Relaxed crystal structures

CaB2O4 (Ama2), relaxed in r2SCAN:
{"group": "Ama2", "cell": {"a": 7.47, "b": 7.729, "c": 4.37}, "sites": [["Ca", "4b", 0.25, 0.0077, 0.02], ["B", "8c", 0.057, 0.3292, 1.0059], ["O", "4a", 0, 0, 0.3915], ["O", "8c", 0.0336, 0.3115, 0.3373], ["O", "4b", 0.25, 0.3094, 0.9262]]}
